Relaxed surfaces of Nb4Hf3Sr2Ba2O15 (P4/mmm)

Miller indices refer to the conventional cell with roughly a = 4.2 Å, c = 20.6 Å. A slab's termination, or an adsorbate's site, needn't be the most stable one. Unless it was free, the lattice is the bulk crystal's, which may come from another functional.

A (001) slab with Ba2HfO4 beyond the crystal's formula (Ba4Hf4Nb4O19Sr2), relaxed in r2SCAN:
33
Lattice="4.1637 0 0 0 4.1637 0 0 0 40.5582" pbc="T T F"
O 0 0 7.914
Ba 2.082 2.082 8.031
Hf 0 0 9.952
O 2.082 0 9.979
O 0 2.082 9.979
O 0 0 12.087
Ba 2.082 2.082 12.116
Hf 0 0 14.182
O 2.082 0 14.21
O 0 2.082 14.21
O 0 0 16.219
Sr 2.082 2.082 16.206
O 2.082 0 18.149
O 0 2.082 18.149
Nb 0 0 18.27
Nb 2.082 0 20.279
Nb 0 2.082 20.279
O 2.082 2.082 20.279
Nb 0 0 22.288
O 2.082 0 22.409
O 0 2.082 22.409
O 0 0 24.339
Sr 2.082 2.082 24.353
O 2.082 0 26.349
O 0 2.082 26.349
Hf 0 0 26.377
Ba 2.082 2.082 28.442
O 0 0 28.471
Hf 0 0 30.607
O 2.082 0 30.579
O 0 2.082 30.579
Ba 2.082 2.082 32.527
O 0 0 32.644

A (001) slab with Ba4Hf6Sr4O20 beyond the crystal's formula (Ba8Hf12Nb8O50Sr8), relaxed in r2SCAN:
86
Lattice="5.8884 0 0 0 5.8884 0 0 0 48.8165" pbc="T T F"
O 0.283 0.287 7.907
O 2.652 2.661 7.907
Sr 2.769 0.173 8.147
Sr 0.149 2.793 8.145
O 4.319 4.511 9.648
O 4.487 1.563 9.892
Hf 2.948 2.966 9.88
O 1.378 4.342 9.896
Hf 5.863 5.882 9.879
O 1.535 1.407 10.144
O 3.04 3.052 12.024
O 5.773 5.795 12.024
Ba 2.929 0.013 12.065
Ba 0.012 2.929 12.058
O 1.434 1.507 14.013
O 4.376 1.438 14.118
Hf 2.947 2.953 14.109
O 1.504 4.455 14.107
Hf 5.878 5.883 14.109
O 4.45 4.38 14.226
O 0.06 0.049 16.209
Ba 2.94 0.004 16.204
O 2.879 2.893 16.209
Ba 5.881 2.949 16.206
Hf 0.004 0 18.31
O 4.595 1.649 18.323
Hf 2.939 2.936 18.31
O 4.241 4.587 18.263
O 1.657 1.283 18.413
O 1.29 4.232 18.351
O 3.011 3 20.34
Sr 5.861 2.951 20.333
Sr 2.981 5.852 20.334
O 5.804 5.851 20.34
O 1.466 1.475 22.264
O 4.41 1.468 22.29
O 1.472 4.419 22.27
O 4.418 4.412 22.298
Nb 2.943 2.944 22.395
Nb 5.883 5.887 22.395
O 2.941 0 24.408
Nb 1.469 1.471 24.405
Nb 4.414 1.47 24.414
O 5.886 2.942 24.408
Nb 1.47 4.415 24.4
Nb 4.414 4.415 24.411
Nb 2.94 2.945 26.42
Nb 5.886 5.885 26.42
O 1.465 1.474 26.539
O 1.473 4.419 26.515
O 4.417 4.411 26.531
O 4.409 1.467 26.553
Sr 0.024 2.98 28.482
O 2.903 3.025 28.475
O 0.01 5.802 28.475
Sr 2.947 5.855 28.482
O 1.653 1.29 30.436
O 4.598 1.654 30.413
Hf 5.888 0.005 30.505
Hf 2.944 2.938 30.505
O 1.298 4.242 30.542
O 4.241 4.591 30.519
O 5.877 0.078 32.606
O 2.953 2.865 32.606
Ba 5.877 2.944 32.611
Ba 2.931 5.883 32.61
O 1.468 4.417 34.62
O 4.413 4.412 34.629
Hf 2.937 2.95 34.706
Hf 5.88 5.879 34.706
O 1.462 1.475 34.767
O 4.406 1.466 34.776
Ba 2.935 0.012 36.75
Ba 5.879 2.928 36.75
O 2.94 3.083 36.795
O 0.003 5.746 36.795
O 4.276 1.323 38.749
O 1.331 1.618 38.752
Hf 2.992 2.951 38.936
Hf 0.049 5.878 38.935
O 4.602 4.25 39.087
O 1.658 4.58 39.09
Sr 3.159 0.156 40.698
Sr 0.214 2.785 40.698
O 5.736 0.343 40.913
O 2.794 2.598 40.913

A (001) slab with Ba2Hf3O8 beyond the crystal's formula (Ba4Hf6Nb4O23Sr2), relaxed in r2SCAN:
39
Lattice="4.1637 0 0 0 4.1637 0 0 0 44.798" pbc="T T F"
O 2.082 0 8
O 0 2.082 8
Hf 0 0 8.054
Ba 2.082 2.082 9.935
O 0 0 10.023
Hf 0 0 12.139
O 2.082 0 12.126
O 0 2.082 12.126
O 0 0 14.206
Ba 2.082 2.082 14.196
Hf 0 0 16.308
O 2.082 0 16.33
O 0 2.082 16.33
O 0 0 18.338
Sr 2.082 2.082 18.313
O 2.082 0 20.27
O 0 2.082 20.27
Nb 0 0 20.389
Nb 2.082 0 22.399
Nb 0 2.082 22.399
O 2.082 2.082 22.399
Nb 0 0 24.409
O 2.082 0 24.528
O 0 2.082 24.528
O 0 0 26.46
Sr 2.082 2.082 26.485
Hf 0 0 28.49
O 2.082 0 28.468
O 0 2.082 28.468
O 0 0 30.592
Ba 2.082 2.082 30.602
Hf 0 0 32.659
O 2.082 0 32.672
O 0 2.082 32.672
O 0 0 34.775
Ba 2.082 2.082 34.863
Hf 0 0 36.744
O 2.082 0 36.798
O 0 2.082 36.798

A (001) slab with Ba2Hf2Nb4Sr2O13 beyond the crystal's formula (Ba4Hf5Nb8O28Sr4), relaxed in r2SCAN:
49
Lattice="4.1637 0 0 0 4.1637 0 0 0 52.7675" pbc="T T F"
O 0 0 7.921
Ba 2.082 2.082 8.047
Hf 0 0 9.967
O 2.082 0 10.016
O 0 2.082 10.016
O 0 0 12.041
Sr 2.082 2.082 12.068
O 2.082 0 13.969
O 0 2.082 13.969
Nb 0 0 14.087
Nb 2.082 0 16.102
Nb 0 2.082 16.102
O 2.082 2.082 16.097
Nb 0 0 18.108
O 2.082 0 18.23
O 0 2.082 18.23
O 0 0 20.16
Sr 2.082 2.082 20.18
Hf 0 0 22.192
O 2.082 0 22.169
O 0 2.082 22.169
O 0 0 24.294
Ba 2.082 2.082 24.29
Hf 0 0 26.384
O 2.082 0 26.384
O 0 2.082 26.384
O 0 0 28.474
Ba 2.082 2.082 28.477
Hf 0 0 30.575
O 2.082 0 30.599
O 0 2.082 30.599
O 0 0 32.608
Sr 2.082 2.082 32.587
O 2.082 0 34.537
O 0 2.082 34.537
Nb 0 0 34.659
Nb 2.082 0 36.666
Nb 0 2.082 36.666
O 2.082 2.082 36.67
Nb 0 0 38.681
O 2.082 0 38.799
O 0 2.082 38.799
O 0 0 40.726
Sr 2.082 2.082 40.7
Hf 0 0 42.8
O 2.082 0 42.752
O 0 2.082 42.752
Ba 2.082 2.082 44.721
O 0 0 44.846

A (001) slab with Nb4O5 beyond the crystal's formula (Ba2Hf3Nb8O20Sr2), relaxed in r2SCAN:
35
Lattice="4.1637 0 0 0 4.1637 0 0 0 40.6331" pbc="T T F"
O 2.082 0 7.949
O 0 2.082 7.949
Nb 0 0 8.046
Nb 2.082 0 10.005
Nb 0 2.082 10.005
O 2.082 2.082 10.064
Nb 0 0 12.05
O 2.082 0 12.162
O 0 2.082 12.162
O 0 0 14.093
Sr 2.082 2.082 14.105
Hf 0 0 16.126
O 2.082 0 16.101
O 0 2.082 16.101
O 0 0 18.226
Ba 2.082 2.082 18.222
Hf 0 0 20.317
O 2.082 0 20.317
O 0 2.082 20.317
O 0 0 22.407
Ba 2.082 2.082 22.411
Hf 0 0 24.507
O 2.082 0 24.532
O 0 2.082 24.532
O 0 0 26.54
Sr 2.082 2.082 26.528
O 2.082 0 28.471
O 0 2.082 28.471
Nb 0 0 28.584
Nb 2.082 0 30.628
Nb 0 2.082 30.628
O 2.082 2.082 30.569
Nb 0 0 32.587
O 2.082 0 32.684
O 0 2.082 32.684

A (001) slab with HfO2 beyond the crystal's formula (Ba2Hf4Nb4O17Sr2), relaxed in r2SCAN:
29
Lattice="4.1637 0 0 0 4.1637 0 0 0 36.3729" pbc="T T F"
Hf 0 0 8.017
O 2.082 0 7.965
O 0 2.082 7.965
Ba 2.082 2.082 9.9
O 0 0 9.984
Hf 0 0 12.108
O 2.082 0 12.12
O 0 2.082 12.12
O 0 0 14.124
Sr 2.082 2.082 14.079
O 2.082 0 16.058
O 0 2.082 16.058
Nb 0 0 16.178
Nb 2.082 0 18.186
Nb 0 2.082 18.186
O 2.082 2.082 18.186
Nb 0 0 20.195
O 2.082 0 20.315
O 0 2.082 20.315
O 0 0 22.249
Sr 2.082 2.082 22.294
Hf 0 0 24.265
O 2.082 0 24.253
O 0 2.082 24.253
O 0 0 26.389
Ba 2.082 2.082 26.473
Hf 0 0 28.356
O 2.082 0 28.408
O 0 2.082 28.408
